Relaxed surfaces of Si19Hf18 (Pmmn)

Miller indices refer to the conventional cell with roughly a = 3.7 Å, b = 3.7 Å, c = 90.6 Å. A slab's termination, or an adsorbate's site, needn't be the most stable one. Unless it was free, the lattice is the bulk crystal's, which may come from another functional.

A (012) slab (108 Hf and 114 Si atoms), relaxed in r2SCAN with the first 138 atoms held:
222
Lattice="3.6959 0 0 0 90.8967 0 0 0 30.5048" pbc="T T F"
Si 0.924 54.077 11.81
Si 2.772 77.117 11.784
Hf 0.924 30.158 11.908
Hf 2.772 51.88 11.991
Hf 2.772 74.43 12.005
Si 0.924 4.922 12.114
Si 2.772 27.96 12.089
Si 2.772 49.191 12.211
Si 0.924 72.232 12.185
Hf 2.772 2.621 12.303
Hf 2.772 25.272 12.309
Hf 0.924 46.995 12.391
Hf 0.924 69.545 12.406
Si 0.924 0.524 12.475
Si 0.924 23.075 12.489
Si 0.924 44.306 12.612
Si 2.772 67.347 12.586
Hf 0.924 20.387 12.71
Si 2.772 88.569 12.709
Hf 2.772 42.109 12.792
Hf 2.772 64.659 12.806
Si 2.772 18.189 12.89
Hf 0.924 86.395 12.888
Si 2.772 39.421 13.013
Si 0.924 62.462 12.987
Hf 2.772 15.501 13.111
Si 0.924 83.695 13.109
Hf 0.924 37.224 13.193
Hf 0.924 59.773 13.207
Si 0.924 13.304 13.291
Hf 2.772 81.5 13.289
Si 0.924 34.536 13.414
Si 2.772 57.577 13.388
Hf 0.924 10.612 13.512
Si 2.772 78.808 13.51
Hf 2.772 32.339 13.594
Hf 2.772 54.888 13.608
Si 2.772 8.417 13.692
Hf 0.924 76.611 13.69
Si 2.772 29.65 13.814
Si 0.924 52.691 13.788
Hf 2.772 5.717 13.913
Si 0.924 73.923 13.911
Hf 0.924 27.453 13.995
Hf 0.924 50.003 14.009
Si 0.924 3.543 14.092
Hf 2.772 71.725 14.091
Si 0.924 24.765 14.215
Si 2.772 47.806 14.189
Si 2.772 0.692 14.326
Si 2.772 69.037 14.312
Hf 2.772 22.567 14.395
Hf 2.772 45.118 14.41
Hf 0.924 66.84 14.492
Hf 0.924 89.491 14.498
Si 2.772 19.88 14.616
Si 0.924 42.921 14.59
Si 0.924 64.152 14.712
Si 2.772 87.19 14.687
Hf 0.924 17.682 14.796
Hf 0.924 40.232 14.81
Hf 2.772 61.954 14.893
Hf 2.772 84.498 14.907
Si 0.924 14.995 15.017
Si 2.772 38.035 14.991
Si 2.772 59.266 15.113
Si 0.924 82.304 15.087
Hf 2.772 12.798 15.197
Hf 2.772 35.347 15.211
Hf 0.924 57.069 15.294
Hf 0.924 79.618 15.308
Si 2.772 10.112 15.417
Si 0.924 33.15 15.392
Si 0.924 54.381 15.514
Si 2.772 77.421 15.488
Hf 0.924 7.918 15.597
Hf 0.924 30.462 15.612
Hf 2.772 52.184 15.694
Hf 2.772 74.734 15.709
Si 0.924 5.226 15.818
Si 2.772 28.264 15.792
Si 2.772 49.495 15.915
Si 0.924 72.536 15.889
Hf 2.772 2.925 16.007
Hf 2.772 25.576 16.013
Hf 0.924 47.298 16.095
Hf 0.924 69.849 16.109
Si 0.924 0.827 16.179
Si 0.924 23.379 16.193
Si 0.924 44.61 16.316
Si 2.772 67.651 16.29
Hf 0.924 20.691 16.414
Si 2.772 88.873 16.413
Hf 2.772 42.413 16.496
Hf 2.772 64.963 16.51
Si 2.772 18.493 16.594
Hf 0.924 86.699 16.591
Si 2.772 39.725 16.716
Si 0.924 62.766 16.69
Hf 2.772 15.805 16.815
Si 0.924 83.999 16.813
Hf 0.924 37.528 16.897
Hf 0.924 60.077 16.911
Si 0.924 13.608 16.995
Hf 2.772 81.804 16.993
Si 0.924 34.839 17.117
Si 2.772 57.88 17.091
Hf 0.924 10.916 17.216
Si 2.772 79.112 17.214
Hf 2.772 32.643 17.297
Hf 2.772 55.192 17.312
Si 2.772 8.721 17.396
Hf 0.924 76.915 17.394
Si 2.772 29.954 17.518
Si 0.924 52.995 17.492
Hf 2.772 6.021 17.617
Si 0.924 74.227 17.615
Hf 0.924 27.757 17.698
Hf 0.924 50.307 17.713
Si 0.924 3.847 17.796
Hf 2.772 72.029 17.795
Si 0.924 25.069 17.919
Si 2.772 48.11 17.893
Si 2.772 0.996 18.03
Si 2.772 69.341 18.015
Hf 2.772 22.871 18.099
Hf 2.772 45.421 18.113
Hf 0.924 67.143 18.196
Hf 0.924 89.795 18.202
Si 2.772 20.184 18.32
Si 0.924 43.225 18.294
Si 0.924 64.456 18.416
Si 2.772 87.494 18.39
Hf 0.924 17.986 18.5
Hf 0.924 40.536 18.514
Hf 2.772 62.258 18.596
Si 0.924 15.298 18.72
Si 2.772 38.339 18.694
Si 0.924 81.769 7.572
Hf 2.772 83.842 7.667
Si 2.772 76.916 7.953
Hf 0.924 78.991 8.038
Si 0.924 72.05 8.359
Hf 2.772 74.122 8.448
Si 2.772 67.176 8.76
Hf 0.924 69.25 8.852
Si 2.772 88.034 8.988
Si 0.924 62.294 9.161
Hf 0.924 86.042 9.24
Hf 2.772 64.369 9.254
Si 0.924 83.328 9.425
Si 2.772 57.407 9.561
Hf 2.772 81.162 9.558
Hf 0.924 59.485 9.656
Si 2.772 78.468 9.809
Hf 0.924 76.307 9.936
Si 0.924 52.504 9.982
Hf 2.772 54.591 10.054
Si 0.924 73.607 10.22
Hf 2.772 71.433 10.339
Si 2.772 47.619 10.383
Hf 0.924 49.705 10.462
Si 2.772 68.727 10.622
Hf 0.924 66.55 10.738
Si 2.772 0.439 10.798
Si 0.924 42.734 10.784
Hf 0.924 89.122 10.787
Hf 2.772 44.82 10.862
Si 0.924 63.843 11.022
Si 2.772 86.874 11.012
Hf 2.772 61.664 11.138
Si 2.772 37.847 11.185
Hf 2.772 84.165 11.197
Hf 0.924 39.934 11.263
Si 2.772 58.957 11.423
Si 0.924 81.973 11.386
Hf 0.924 56.778 11.539
Si 0.924 32.951 11.571
Hf 0.924 79.286 11.593
Hf 2.772 35.046 11.662
Hf 0.924 57.37 18.843
Hf 2.772 13.13 18.912
Si 2.772 59.465 18.933
Hf 2.772 35.638 18.965
Si 2.772 10.443 19.118
Si 0.924 33.459 19.082
Hf 2.772 52.482 19.242
Hf 0.924 8.251 19.308
Si 0.924 54.569 19.32
Hf 0.924 30.752 19.367
Si 0.924 5.542 19.493
Si 2.772 28.573 19.482
Hf 0.924 47.596 19.643
Si 0.924 1.08 19.706
Hf 2.772 3.294 19.718
Si 2.772 49.682 19.721
Hf 2.772 25.866 19.767
Si 0.924 23.689 19.883
Hf 2.772 42.711 20.043
Si 0.924 44.797 20.122
Hf 0.924 20.983 20.165
Si 2.772 18.809 20.285
Hf 0.924 37.825 20.451
Si 2.772 39.912 20.523
Hf 2.772 16.109 20.569
Si 0.924 13.948 20.696
Hf 2.772 32.931 20.849
Hf 0.924 11.254 20.947
Si 0.924 35.009 20.944
Si 2.772 9.088 21.08
Hf 2.772 6.374 21.265
Hf 0.924 28.047 21.251
Si 2.772 30.122 21.343
Si 0.924 4.382 21.517
Hf 2.772 23.166 21.653
Si 0.924 25.24 21.745
Hf 0.924 18.294 22.056
Si 2.772 20.366 22.146
Hf 2.772 13.425 22.467
Si 0.924 15.5 22.552
Hf 0.924 8.574 22.837
Si 2.772 10.647 22.933

A (013) slab (108 Hf and 114 Si atoms), relaxed in r2SCAN with the first 84 atoms held:
222
Lattice="3.6959 0 0 0 91.2757 0 0 0 26.0545" pbc="T T F"
Hf 0.924 28.663 10.987
Si 0.924 44.142 10.954
Hf 0.924 58.307 11.083
Si 0.924 73.786 11.051
Hf 0.924 11.816 11.188
Hf 0.924 87.965 11.178
Si 0.924 25.986 11.317
Hf 0.924 41.465 11.284
Si 0.924 55.63 11.413
Hf 0.924 71.109 11.38
Si 2.772 9.63 11.457
Si 0.924 85.277 11.509
Hf 2.772 23.798 11.586
Si 2.772 39.277 11.553
Si 2.772 68.921 11.649
Hf 2.772 53.442 11.682
Hf 2.772 6.942 11.788
Hf 2.772 83.09 11.778
Si 2.772 21.121 11.915
Hf 2.772 36.6 11.883
Si 2.772 50.765 12.012
Hf 2.772 66.244 11.979
Si 0.924 4.777 12.055
Si 2.772 80.41 12.108
Hf 0.924 18.933 12.185
Si 0.924 34.412 12.152
Si 0.924 64.056 12.248
Hf 0.924 48.577 12.281
Si 2.772 1.937 12.404
Hf 0.924 78.222 12.377
Si 0.924 16.256 12.514
Hf 0.924 31.735 12.481
Si 0.924 45.9 12.61
Hf 0.924 61.379 12.578
Si 0.924 75.545 12.706
Hf 0.924 91.124 12.661
Hf 2.772 14.069 12.783
Si 2.772 29.546 12.751
Si 2.772 59.191 12.847
Hf 2.772 43.712 12.879
Si 2.772 88.832 12.943
Hf 2.772 73.356 12.976
Si 2.772 11.394 13.112
Hf 2.772 26.87 13.08
Si 2.772 41.035 13.209
Hf 2.772 56.514 13.176
Si 0.924 24.681 13.349
Si 2.772 70.68 13.305
Hf 2.772 86.152 13.273
Hf 0.924 9.209 13.381
Si 0.924 54.326 13.445
Hf 0.924 38.847 13.478
Si 0.924 83.967 13.542
Hf 0.924 68.491 13.574
Si 0.924 6.528 13.711
Hf 0.924 22.005 13.679
Si 0.924 36.17 13.808
Hf 0.924 51.649 13.775
Si 2.772 19.816 13.948
Si 0.924 65.815 13.904
Hf 0.924 81.292 13.871
Hf 2.772 4.236 13.993
Si 2.772 49.461 14.044
Hf 2.772 33.982 14.077
Si 2.772 79.105 14.14
Hf 2.772 63.626 14.173
Si 0.924 2.148 14.25
Hf 2.772 17.139 14.278
Si 2.772 31.305 14.406
Hf 2.772 46.784 14.374
Si 0.924 14.951 14.547
Si 2.772 60.949 14.502
Hf 2.772 76.428 14.47
Si 0.924 44.596 14.643
Si 2.772 90.584 14.6
Hf 0.924 29.117 14.676
Si 0.924 74.24 14.739
Hf 0.924 58.761 14.772
Hf 0.924 12.27 14.877
Hf 0.924 88.419 14.866
Si 0.924 26.44 15.005
Hf 0.924 41.919 14.972
Si 0.924 56.084 15.101
Hf 0.924 71.563 15.068
Si 0.924 25.267 7.62
Si 2.772 9.301 7.665
Hf 0.924 11.384 7.655
Si 0.924 54.906 7.717
Si 2.772 38.896 7.757
Hf 0.924 40.996 7.756
Si 0.924 84.547 7.807
Si 2.772 68.541 7.854
Hf 0.924 70.64 7.853
Si 2.772 20.495 8.131
Hf 2.772 23.311 8.067
Si 2.772 50.128 8.228
Hf 2.772 52.949 8.165
Si 0.924 4.582 8.271
Hf 2.772 6.549 8.291
Si 0.924 34.067 8.338
Hf 2.772 36.145 8.342
Si 2.772 79.774 8.325
Hf 2.772 82.595 8.258
Si 0.924 63.71 8.434
Hf 2.772 65.789 8.438
Hf 0.924 18.487 8.631
Si 0.924 15.726 8.715
Hf 0.924 48.117 8.733
Si 0.924 45.345 8.834
Hf 0.924 77.762 8.829
Si 2.772 1.42 8.9
Si 0.924 74.99 8.93
Si 2.772 29.212 8.95
Hf 0.924 31.278 8.955
Si 2.772 58.855 9.046
Hf 2.772 13.586 9.103
Hf 0.924 60.922 9.051
Hf 2.772 43.213 9.213
Si 2.772 88.499 9.151
Hf 0.924 90.628 9.155
Hf 2.772 72.858 9.31
Si 2.772 10.917 9.441
Hf 2.772 26.343 9.359
Si 2.772 40.533 9.537
Hf 2.772 55.984 9.455
Hf 2.772 85.63 9.541
Si 2.772 70.177 9.633
Hf 0.924 8.787 9.68
Si 0.924 24.174 9.704
Hf 0.924 38.376 9.773
Si 0.924 53.815 9.801
Hf 0.924 68.02 9.869
Si 0.924 83.46 9.896
Hf 0.924 21.488 9.965
Si 0.924 6.092 10.072
Si 0.924 35.689 10.134
Hf 0.924 51.127 10.059
Hf 2.772 3.823 10.225
Si 0.924 65.334 10.23
Hf 0.924 80.773 10.156
Si 2.772 19.358 10.271
Hf 2.772 33.525 10.346
Si 2.772 48.995 10.369
Hf 2.772 63.169 10.442
Si 0.924 1.681 10.524
Si 2.772 78.641 10.465
Hf 2.772 16.676 10.566
Si 2.772 30.827 10.744
Hf 2.772 46.309 10.666
Si 0.924 14.522 10.819
Si 2.772 60.471 10.84
Hf 2.772 75.954 10.762
Si 2.772 90.081 10.945
Si 2.772 10.119 15.119
Si 2.772 39.755 15.216
Si 0.924 85.7 15.226
Hf 2.772 24.272 15.294
Si 2.772 69.399 15.312
Hf 2.772 53.916 15.39
Hf 2.772 7.422 15.477
Hf 2.772 83.543 15.487
Si 2.772 21.585 15.591
Hf 2.772 37.057 15.614
Si 0.924 5.274 15.71
Si 2.772 51.231 15.687
Hf 2.772 66.701 15.71
Si 0.924 34.893 15.826
Si 2.772 80.862 15.785
Hf 0.924 19.453 15.901
Si 0.924 64.537 15.922
Hf 0.924 49.099 15.996
Si 2.772 2.413 16.122
Hf 0.924 78.734 16.089
Si 0.924 16.765 16.16
Hf 0.924 32.206 16.187
Si 0.924 46.41 16.255
Hf 0.924 61.85 16.283
Hf 0.924 0.281 16.406
Si 2.772 30.049 16.423
Si 0.924 76.049 16.352
Hf 2.772 14.597 16.504
Si 2.772 59.693 16.519
Hf 2.772 44.242 16.601
Si 2.772 89.276 16.571
Hf 2.772 27.368 16.746
Hf 2.772 73.881 16.696
Hf 2.772 57.012 16.842
Hf 0.924 9.654 16.908
Si 2.772 11.725 16.915
Hf 2.772 86.583 16.932
Hf 0.924 39.304 17.005
Si 2.772 41.37 17.009
Si 0.924 25.237 17.125
Hf 0.924 68.947 17.1
Si 2.772 71.013 17.106
Hf 0.924 22.464 17.226
Si 0.924 54.881 17.222
Hf 0.924 52.109 17.322
Si 0.924 84.483 17.335
Hf 0.924 81.725 17.424
Hf 2.772 4.739 17.496
Si 0.924 6.875 17.488
Hf 2.772 34.437 17.618
Si 0.924 36.516 17.622
Si 2.772 20.453 17.731
Hf 2.772 64.081 17.714
Si 0.924 66.159 17.718
Si 0.924 2.666 17.752
Hf 2.772 17.631 17.795
Si 2.772 50.098 17.827
Hf 2.772 47.276 17.891
Si 2.772 79.722 17.925
Hf 2.772 76.91 17.99
Si 0.924 15.674 18.244
Hf 0.924 29.586 18.203
Si 2.772 31.686 18.202
Si 0.924 45.32 18.339
Hf 0.924 59.23 18.299
Si 2.772 61.33 18.298
Hf 0.924 88.838 18.348
Si 0.924 74.954 18.435
Si 2.772 90.805 18.354

A (019) slab (108 Hf and 114 Si atoms), relaxed in r2SCAN with the first 81 atoms held:
222
Lattice="3.6959 0 0 0 96.569 0 0 0 25.368" pbc="T T F"
Hf 0.924 63.906 10.805
Si 0.924 90.734 10.804
Hf 0.924 74.39 10.896
Hf 0.924 84.874 10.986
Si 2.772 4.191 11.064
Hf 0.924 14.815 11.102
Hf 0.924 95.37 11.073
Hf 0.924 25.303 11.192
Si 0.924 8.959 11.284
Hf 0.924 35.787 11.283
Si 0.924 19.441 11.375
Hf 0.924 46.271 11.373
Si 0.924 29.924 11.466
Hf 0.924 56.754 11.464
Si 0.924 40.408 11.557
Si 0.924 50.892 11.648
Hf 0.924 67.238 11.555
Hf 0.924 77.723 11.646
Si 0.924 61.375 11.739
Hf 0.924 88.205 11.737
Hf 0.924 2.217 11.792
Si 0.924 71.86 11.83
Si 2.772 12.749 11.865
Si 0.924 82.344 11.92
Si 2.772 23.235 11.955
Si 2.772 33.718 12.046
Si 0.924 92.829 12.011
Hf 2.772 6.793 12.084
Hf 2.772 17.373 12.139
Si 2.772 44.203 12.137
Hf 2.772 27.856 12.23
Si 2.772 54.687 12.228
Hf 2.772 38.34 12.321
Si 2.772 65.17 12.319
Hf 2.772 48.824 12.412
Si 2.772 75.654 12.41
Hf 2.772 59.308 12.502
Si 2.772 86.138 12.501
Si 2.772 0.05 12.592
Hf 2.772 69.791 12.593
Hf 2.772 80.275 12.684
Si 0.924 4.819 12.812
Hf 2.772 10.208 12.803
Hf 2.772 90.763 12.774
Hf 2.772 20.704 12.89
Hf 2.772 31.189 12.98
Si 2.772 14.845 13.072
Hf 2.772 41.673 13.071
Si 2.772 25.326 13.164
Hf 2.772 52.156 13.162
Si 2.772 35.81 13.255
Si 2.772 46.294 13.346
Hf 2.772 62.64 13.253
Hf 2.772 73.124 13.344
Si 2.772 56.777 13.437
Hf 2.772 83.608 13.434
Si 2.772 67.261 13.527
Hf 2.772 94.086 13.527
Si 0.924 8.162 13.559
Si 2.772 77.746 13.618
Si 0.924 18.636 13.653
Si 0.924 29.12 13.744
Si 2.772 88.23 13.709
Si 2.772 2.135 13.803
Hf 0.924 12.779 13.835
Si 0.924 39.604 13.835
Hf 0.924 23.258 13.928
Si 0.924 50.088 13.925
Hf 0.924 33.742 14.018
Si 0.924 60.572 14.016
Hf 0.924 44.226 14.109
Si 0.924 71.056 14.107
Hf 0.924 54.709 14.2
Si 0.924 81.539 14.198
Hf 0.924 65.193 14.291
Si 0.924 92.021 14.29
Hf 0.924 75.677 14.382
Si 2.772 5.478 14.55
Hf 0.924 86.161 14.472
Hf 0.924 0.088 14.559
Hf 0.924 16.102 14.589
Si 2.772 2.951 7.731
Hf 0.924 83.562 7.72
Si 0.924 7.469 7.841
Hf 0.924 13.543 7.784
Hf 0.924 94.009 7.846
Si 0.924 17.983 7.925
Hf 0.924 24.027 7.872
Si 0.924 28.467 8.016
Hf 0.924 34.509 7.963
Si 0.924 38.951 8.106
Hf 0.924 44.993 8.054
Hf 0.924 55.476 8.145
Si 0.924 49.434 8.197
Hf 0.924 65.949 8.242
Si 2.772 11.552 8.251
Si 2.772 22.033 8.338
Si 0.924 59.917 8.289
Hf 0.924 76.457 8.323
Hf 0.924 86.875 8.331
Si 2.772 32.517 8.43
Si 0.924 70.398 8.379
Si 0.924 80.944 8.368
Hf 0.924 0.974 8.475
Si 2.772 43 8.52
Si 0.924 91.4 8.484
Si 2.772 53.483 8.611
Hf 2.772 5.541 8.696
Hf 2.772 16.064 8.69
Si 2.772 63.958 8.715
Hf 2.772 26.543 8.78
Si 2.772 74.452 8.803
Hf 2.772 37.027 8.871
Hf 2.772 47.511 8.962
Si 2.772 84.895 8.955
Si 2.772 95.434 9.014
Hf 2.772 57.993 9.053
Hf 2.772 68.472 9.145
Hf 2.772 78.958 9.229
Si 0.924 3.539 9.267
Hf 2.772 8.898 9.312
Hf 2.772 89.451 9.311
Hf 2.772 19.378 9.366
Hf 2.772 29.86 9.457
Hf 2.772 40.343 9.548
Si 2.772 13.526 9.623
Hf 2.772 50.827 9.639
Si 2.772 24.006 9.713
Hf 2.772 61.307 9.733
Si 2.772 34.49 9.804
Hf 2.772 71.792 9.82
Si 2.772 44.974 9.895
Hf 2.772 82.339 9.939
Si 2.772 55.457 9.986
Hf 2.772 92.833 10.015
Si 0.924 6.904 10.106
Si 2.772 65.935 10.081
Si 0.924 17.338 10.176
Si 2.772 76.421 10.169
Si 2.772 86.918 10.22
Hf 0.924 11.503 10.328
Si 0.924 27.822 10.265
Si 2.772 0.864 10.351
Hf 0.924 21.984 10.419
Si 0.924 38.306 10.356
Si 0.924 48.79 10.447
Hf 0.924 32.468 10.511
Si 0.924 59.272 10.538
Hf 0.924 42.952 10.602
Si 0.924 69.755 10.629
Hf 0.924 53.436 10.693
Si 0.924 80.268 10.683
Hf 0.924 26.576 14.699
Si 0.924 10.232 14.753
Hf 0.924 37.06 14.79
Si 0.924 20.739 14.855
Si 0.924 31.222 14.945
Hf 0.924 47.544 14.881
Si 0.924 41.707 15.036
Hf 0.924 58.028 14.972
Si 0.924 52.19 15.127
Hf 0.924 68.512 15.063
Hf 0.924 78.995 15.15
Hf 0.924 3.472 15.24
Si 0.924 62.674 15.218
Hf 0.924 89.485 15.2
Si 2.772 14.073 15.311
Si 0.924 73.16 15.309
Si 2.772 24.555 15.406
Si 0.924 83.637 15.367
Si 2.772 35.039 15.497
Si 0.924 94.131 15.457
Hf 2.772 8.13 15.585
Si 2.772 45.522 15.588
Hf 2.772 18.701 15.661
Si 2.772 56.006 15.678
Hf 2.772 29.185 15.753
Hf 2.772 39.669 15.844
Si 2.772 66.489 15.769
Hf 2.772 50.153 15.935
Si 2.772 76.976 15.862
Hf 2.772 60.636 16.026
Si 2.772 1.467 16.111
Hf 2.772 71.12 16.118
Si 2.772 87.512 16.092
Si 0.924 6.125 16.205
Hf 2.772 11.509 16.209
Hf 2.772 81.614 16.187
Hf 2.772 22.019 16.34
Hf 2.772 92.12 16.308
Hf 2.772 32.502 16.43
Hf 2.772 42.986 16.521
Hf 2.772 53.469 16.612
Si 2.772 16.04 16.681
Hf 2.772 63.953 16.703
Si 2.772 26.528 16.781
Hf 2.772 74.437 16.794
Hf 2.772 84.834 16.778
Si 2.772 37.012 16.872
Hf 2.772 95.367 16.85
Si 0.924 9.659 17.031
Si 2.772 47.496 16.962
Hf 0.924 14.046 17.149
Si 0.924 20.092 17.104
Si 2.772 57.979 17.054
Si 2.772 68.464 17.144
Si 2.772 4.908 17.152
Hf 0.924 24.536 17.247
Si 0.924 30.578 17.195
Si 2.772 78.953 17.239
Si 2.772 89.569 17.19
Hf 0.924 35.019 17.338
Si 0.924 41.062 17.286
Hf 0.924 45.503 17.429
Si 0.924 51.546 17.377
Hf 0.924 55.987 17.52
Si 0.924 62.029 17.468
Hf 0.924 66.471 17.61
Si 0.924 72.515 17.558
Si 0.924 83.034 17.641
Hf 0.924 76.953 17.702
Si 0.924 93.574 17.742

A (013) slab (108 Hf and 114 Si atoms), relaxed in r2SCAN with the first 82 atoms held:
222
Lattice="3.6959 0 0 0 91.2757 0 0 0 25.969" pbc="T T F"
Hf 2.772 62.718 10.988
Si 2.772 78.197 10.955
Si 0.924 1.24 11.065
Hf 2.772 16.231 11.092
Si 2.772 30.397 11.221
Hf 2.772 45.876 11.188
Si 2.772 60.041 11.317
Hf 2.772 75.52 11.284
Si 0.924 14.043 11.362
Si 2.772 89.676 11.414
Hf 0.924 28.209 11.49
Si 0.924 43.688 11.458
Hf 0.924 57.853 11.586
Si 0.924 73.332 11.554
Hf 0.924 11.363 11.691
Hf 0.924 87.511 11.681
Si 0.924 25.532 11.82
Hf 0.924 41.011 11.787
Si 0.924 55.176 11.916
Hf 0.924 70.655 11.883
Si 2.772 9.176 11.96
Si 0.924 84.823 12.012
Hf 2.772 23.344 12.089
Si 2.772 38.823 12.056
Hf 2.772 52.988 12.185
Si 2.772 68.467 12.152
Hf 2.772 6.488 12.291
Hf 2.772 82.637 12.281
Si 2.772 20.667 12.419
Hf 2.772 36.146 12.386
Si 2.772 50.311 12.515
Hf 2.772 65.79 12.482
Si 0.924 4.323 12.558
Si 2.772 79.956 12.611
Hf 0.924 18.479 12.688
Si 0.924 33.958 12.655
Hf 0.924 48.123 12.784
Si 0.924 63.602 12.751
Si 2.772 1.483 12.907
Hf 0.924 77.768 12.88
Si 0.924 15.802 13.017
Hf 0.924 31.281 12.984
Si 0.924 45.446 13.113
Hf 0.924 60.925 13.081
Si 0.924 75.091 13.209
Hf 0.924 90.671 13.164
Hf 2.772 13.615 13.286
Si 2.772 29.092 13.254
Si 2.772 58.737 13.35
Hf 2.772 43.258 13.383
Si 2.772 88.378 13.446
Hf 2.772 72.902 13.479
Si 2.772 10.94 13.616
Hf 2.772 26.416 13.583
Si 2.772 40.581 13.712
Hf 2.772 56.06 13.679
Si 2.772 70.226 13.808
Hf 2.772 85.698 13.776
Hf 0.924 8.755 13.884
Si 0.924 24.227 13.853
Si 0.924 53.872 13.949
Hf 0.924 38.393 13.981
Si 0.924 83.513 14.045
Hf 0.924 68.037 14.077
Si 0.924 6.075 14.214
Hf 0.924 21.551 14.182
Si 0.924 35.716 14.311
Hf 0.924 51.195 14.278
Si 0.924 65.361 14.407
Hf 0.924 80.838 14.374
Hf 2.772 3.782 14.496
Si 2.772 19.362 14.451
Si 2.772 49.007 14.547
Hf 2.772 33.528 14.58
Si 2.772 78.651 14.643
Hf 2.772 63.172 14.676
Si 0.924 1.694 14.753
Hf 2.772 16.685 14.781
Si 2.772 30.851 14.909
Hf 2.772 46.33 14.877
Si 2.772 60.495 15.006
Hf 2.772 75.974 14.973
Si 2.772 29.676 7.523
Si 2.772 59.321 7.621
Si 0.924 13.534 7.651
Si 0.924 43.308 7.661
Hf 2.772 45.406 7.655
Si 2.772 88.928 7.724
Si 0.924 72.951 7.757
Hf 2.772 75.051 7.756
Si 0.924 24.899 8.039
Hf 0.924 27.721 7.972
Hf 0.924 10.936 8.129
Si 0.924 54.547 8.132
Hf 0.924 57.365 8.068
Si 2.772 8.861 8.151
Si 2.772 38.485 8.241
Hf 0.924 40.56 8.245
Si 0.924 84.179 8.241
Hf 0.924 87.04 8.21
Si 2.772 68.122 8.339
Hf 0.924 70.2 8.342
Hf 2.772 22.893 8.548
Si 2.772 20.071 8.642
Hf 2.772 52.538 8.632
Si 2.772 49.772 8.713
Hf 2.772 82.171 8.734
Si 0.924 4.139 8.78
Hf 2.772 6.107 8.796
Si 0.924 33.643 8.832
Hf 2.772 35.704 8.848
Si 2.772 79.399 8.834
Si 0.924 63.267 8.951
Hf 2.772 65.333 8.955
Hf 0.924 18.073 9.146
Hf 0.924 47.624 9.097
Si 0.924 15.288 9.198
Hf 0.924 77.268 9.215
Hf 0.924 30.758 9.258
Si 2.772 1.031 9.419
Si 0.924 44.946 9.439
Hf 0.924 60.397 9.36
Si 0.924 74.588 9.537
Hf 0.924 90.157 9.495
Hf 2.772 13.13 9.627
Si 2.772 28.588 9.608
Hf 2.772 42.79 9.677
Si 2.772 58.229 9.705
Hf 2.772 72.432 9.773
Si 2.772 87.905 9.827
Si 2.772 10.468 9.934
Hf 2.772 25.897 9.866
Si 2.772 40.105 10.039
Hf 2.772 55.542 9.965
Si 2.772 69.745 10.135
Hf 2.772 85.183 10.066
Hf 0.924 8.34 10.175
Si 0.924 23.765 10.178
Hf 0.924 37.944 10.249
Si 0.924 53.411 10.272
Hf 0.924 67.58 10.347
Si 0.924 83.049 10.371
Hf 0.924 21.069 10.457
Si 0.924 5.648 10.574
Si 0.924 35.25 10.641
Hf 0.924 50.727 10.564
Hf 2.772 3.383 10.733
Si 0.924 64.882 10.744
Hf 0.924 80.364 10.665
Si 2.772 18.923 10.775
Hf 2.772 33.103 10.85
Si 2.772 48.575 10.816
Si 0.924 14.508 15.052
Si 0.924 44.166 15.12
Si 2.772 90.075 15.114
Hf 0.924 28.676 15.201
Si 0.924 73.81 15.216
Hf 0.924 58.328 15.294
Hf 0.924 11.817 15.433
Hf 0.924 87.956 15.378
Si 0.924 25.983 15.496
Hf 0.924 41.468 15.518
Si 2.772 9.65 15.633
Si 0.924 55.642 15.591
Hf 0.924 71.112 15.614
Si 2.772 39.302 15.73
Si 0.924 85.273 15.688
Hf 2.772 23.836 15.818
Si 2.772 68.947 15.826
Hf 2.772 53.51 15.901
Hf 2.772 6.955 15.986
Hf 2.772 83.146 15.996
Si 2.772 21.126 16.076
Hf 2.772 36.616 16.091
Si 0.924 4.8 16.217
Si 2.772 50.822 16.16
Hf 2.772 66.261 16.188
Si 0.924 34.459 16.328
Si 2.772 80.46 16.257
Hf 0.924 18.932 16.399
Si 0.924 64.104 16.423
Hf 0.924 48.653 16.505
Si 2.772 1.912 16.634
Hf 0.924 78.296 16.602
Hf 0.924 31.777 16.65
Hf 0.924 61.424 16.746
Si 0.924 16.168 16.801
Hf 0.924 91.09 16.769
Hf 2.772 14.074 16.867
Hf 2.772 43.715 16.909
Si 0.924 45.782 16.913
Si 2.772 29.641 17.03
Hf 2.772 73.359 17.005
Si 0.924 75.424 17.009
Hf 2.772 26.863 17.13
Si 2.772 59.292 17.126
Hf 2.772 56.52 17.227
Si 2.772 88.946 17.217
Hf 2.772 86.146 17.325
Hf 0.924 9.175 17.421
Si 2.772 11.267 17.44
Hf 0.924 38.847 17.522
Si 2.772 40.926 17.525
Si 0.924 24.847 17.633
Hf 0.924 68.492 17.618
Si 2.772 70.57 17.621
Hf 0.924 22 17.696
Si 0.924 54.508 17.732
Hf 0.924 51.687 17.796
Si 0.924 84.134 17.826
Hf 0.924 81.326 17.896
Hf 2.772 4.241 17.998
Si 0.924 6.396 17.998
Hf 2.772 33.994 18.108
Si 0.924 36.095 18.106
Si 2.772 19.999 18.211
Si 2.772 49.731 18.244
Hf 2.772 63.641 18.204
Si 0.924 65.741 18.203
Si 0.924 2.116 18.264
Hf 2.772 17.268 18.276
Si 2.772 79.368 18.341
